Relaxed surfaces of TmRh4Ge2 (Pnma)

Miller indices refer to the conventional cell with roughly a = 11.4 Å, b = 4.2 Å, c = 9.1 Å. A slab's termination, or an adsorbate's site, needn't be the most stable one. Unless it was free, the lattice is the bulk crystal's, which may come from another functional.

A (001) slab (8 Ge, 16 Rh and 4 Tm atoms), relaxed in RPBE:
28
Lattice="4.224 0 0 0 11.5026 0 0 0 24.4581" pbc="T T F"
Rh 3.168 1.902 8.037
Ge 3.168 4.336 8.27
Ge 1.056 0.659 8.631
Rh 1.056 5.828 8.805
Tm 3.168 7.682 9.072
Rh 3.168 10.814 9.242
Rh 1.056 3.243 9.397
Rh 1.056 8.84 10.478
Rh 3.168 5.09 10.634
Tm 3.168 2.044 10.83
Ge 1.056 6.459 11.19
Rh 1.056 11.493 11.159
Ge 3.168 9.915 11.439
Rh 1.056 3.962 12.19
Rh 3.168 7.541 12.268
Ge 1.056 1.587 13.019
Rh 3.168 0.01 13.299
Ge 3.168 5.044 13.268
Tm 1.056 9.459 13.628
Rh 1.056 6.413 13.824
Rh 3.168 2.663 13.98
Rh 3.168 8.26 15.061
Rh 1.056 0.689 15.216
Tm 1.056 3.82 15.386
Rh 3.168 5.674 15.654
Ge 3.168 10.843 15.827
Ge 1.056 7.166 16.188
Rh 1.056 9.601 16.421

A (001) slab with CO added as an adsorbate (1 C, 16 Ge, 1 O, 32 Rh and 8 Tm atoms), relaxed in RPBE with the first 30 atoms held:
58
Lattice="8.4479 0 0 0 11.5026 0 0 0 24.4581" pbc="T T F"
Rh 3.168 1.902 6.787
Rh 7.392 1.902 6.787
Ge 3.168 4.336 7.02
Ge 7.392 4.336 7.02
Ge 1.056 0.659 7.381
Ge 5.28 0.659 7.381
Rh 1.056 5.828 7.555
Rh 5.28 5.828 7.555
Tm 3.168 7.682 7.822
Tm 7.392 7.682 7.822
Rh 3.168 10.814 7.992
Rh 7.392 10.814 7.992
Rh 1.056 3.243 8.147
Rh 5.28 3.243 8.147
Rh 1.056 8.84 9.228
Rh 5.28 8.84 9.228
Rh 3.168 5.09 9.384
Rh 7.392 5.09 9.384
Tm 3.168 2.044 9.58
Tm 7.392 2.044 9.58
Ge 1.056 6.459 9.94
Ge 5.28 6.459 9.94
Rh 1.056 11.493 9.909
Rh 5.28 11.493 9.909
Ge 3.168 9.915 10.189
Ge 7.392 9.915 10.189
Rh 1.056 3.962 10.94
Rh 5.28 3.962 10.94
Rh 3.168 7.541 11.018
Rh 7.392 7.541 11.018
Ge 1.04 1.586 11.76
Ge 5.296 1.586 11.76
Rh 7.392 0.008 12.048
Ge 7.392 5.048 11.997
Ge 3.168 5.068 12.05
Rh 3.168 11.5 12.051
Tm 1.065 9.451 12.375
Tm 5.271 9.451 12.375
Rh 3.168 2.66 12.633
Rh 1.117 6.411 12.607
Rh 5.219 6.411 12.608
Rh 7.392 2.665 12.73
Rh 3.168 8.209 13.8
Rh 7.392 8.277 13.8
Rh 1.056 0.685 13.954
Rh 5.28 0.685 13.954
Tm 1.088 3.82 14.11
Tm 5.248 3.82 14.11
Rh 7.392 5.679 14.352
Ge 3.168 10.844 14.577
Ge 7.392 10.843 14.566
Rh 3.168 5.672 14.761
Ge 1.018 7.197 14.947
Ge 5.318 7.198 14.947
Rh 1.072 9.615 15.174
Rh 5.264 9.615 15.174
C 3.168 4.786 16.4
O 3.168 4.282 17.458

A (001) slab with CO added as an adsorbate (1 C, 16 Ge, 1 O, 32 Rh and 8 Tm atoms), relaxed in RPBE with the first 30 atoms held:
58
Lattice="8.4479 0 0 0 11.5026 0 0 0 24.4581" pbc="T T F"
Rh 3.168 1.902 6.787
Rh 7.392 1.902 6.787
Ge 3.168 4.336 7.02
Ge 7.392 4.336 7.02
Ge 1.056 0.659 7.381
Ge 5.28 0.659 7.381
Rh 1.056 5.828 7.555
Rh 5.28 5.828 7.555
Tm 3.168 7.682 7.822
Tm 7.392 7.682 7.822
Rh 3.168 10.814 7.992
Rh 7.392 10.814 7.992
Rh 1.056 3.243 8.147
Rh 5.28 3.243 8.147
Rh 1.056 8.84 9.228
Rh 5.28 8.84 9.228
Rh 3.168 5.09 9.384
Rh 7.392 5.09 9.384
Tm 3.168 2.044 9.58
Tm 7.392 2.044 9.58
Ge 1.056 6.459 9.94
Ge 5.28 6.459 9.94
Rh 1.056 11.493 9.909
Rh 5.28 11.493 9.909
Ge 3.168 9.915 10.189
Ge 7.392 9.915 10.189
Rh 1.056 3.962 10.94
Rh 5.28 3.962 10.94
Rh 3.168 7.541 11.018
Rh 7.392 7.541 11.018
Ge 1.056 1.576 11.807
Ge 5.28 1.589 11.77
Ge 3.164 5.042 12.013
Ge 7.396 5.042 12.013
Rh 3.127 0.006 12.059
Rh 7.433 0.006 12.058
Tm 1.056 9.436 12.355
Tm 5.28 9.461 12.366
Rh 1.056 6.427 12.571
Rh 5.28 6.426 12.563
Rh 3.16 2.669 12.734
Rh 7.4 2.669 12.734
Rh 3.165 8.27 13.796
Rh 7.396 8.27 13.795
Rh 5.28 0.674 13.948
Tm 5.28 3.824 14.126
Rh 1.058 0.792 14.175
Tm 1.056 3.902 14.198
Rh 3.181 5.698 14.39
Rh 7.378 5.698 14.39
Ge 3.195 10.812 14.539
Ge 7.365 10.812 14.539
Ge 1.056 7.185 14.932
Ge 5.28 7.163 14.938
Rh 1.056 9.616 15.161
Rh 5.28 9.588 15.165
C 1.054 1.699 15.779
O 1.054 2.541 16.618

A (001) slab (16 Ge, 32 Rh and 8 Tm atoms), relaxed in RPBE with the first 30 atoms held:
56
Lattice="8.4479 0 0 0 11.5026 0 0 0 24.4581" pbc="T T F"
Rh 3.168 1.902 6.787
Rh 7.392 1.902 6.787
Ge 3.168 4.336 7.02
Ge 7.392 4.336 7.02
Ge 1.056 0.659 7.381
Ge 5.28 0.659 7.381
Rh 1.056 5.828 7.555
Rh 5.28 5.828 7.555
Tm 3.168 7.682 7.822
Tm 7.392 7.682 7.822
Rh 3.168 10.814 7.992
Rh 7.392 10.814 7.992
Rh 1.056 3.243 8.147
Rh 5.28 3.243 8.147
Rh 1.056 8.84 9.228
Rh 5.28 8.84 9.228
Rh 3.168 5.09 9.384
Rh 7.392 5.09 9.384
Tm 3.168 2.044 9.58
Tm 7.392 2.044 9.58
Ge 1.056 6.459 9.94
Ge 5.28 6.459 9.94
Rh 1.056 11.493 9.909
Rh 5.28 11.493 9.909
Ge 3.168 9.915 10.189
Ge 7.392 9.915 10.189
Rh 1.056 3.962 10.94
Rh 5.28 3.962 10.94
Rh 3.168 7.541 11.018
Rh 7.392 7.541 11.018
Ge 1.055 1.592 11.766
Ge 5.281 1.592 11.766
Rh 3.168 0.008 12.049
Rh 7.392 0.016 12.043
Ge 3.168 5.047 12.021
Ge 7.392 5.041 12.017
Tm 1.054 9.457 12.375
Tm 5.282 9.457 12.375
Rh 1.055 6.419 12.575
Rh 5.281 6.419 12.575
Rh 3.168 2.662 12.726
Rh 7.392 2.664 12.741
Rh 3.168 8.265 13.806
Rh 7.392 8.254 13.816
Rh 1.054 0.687 13.96
Rh 5.282 0.687 13.96
Tm 1.063 3.828 14.129
Tm 5.273 3.828 14.129
Rh 3.168 5.685 14.41
Rh 7.392 5.667 14.402
Ge 3.168 10.84 14.571
Ge 7.392 10.839 14.57
Ge 1.053 7.166 14.941
Ge 5.283 7.166 14.941
Rh 1.054 9.599 15.172
Rh 5.281 9.599 15.172
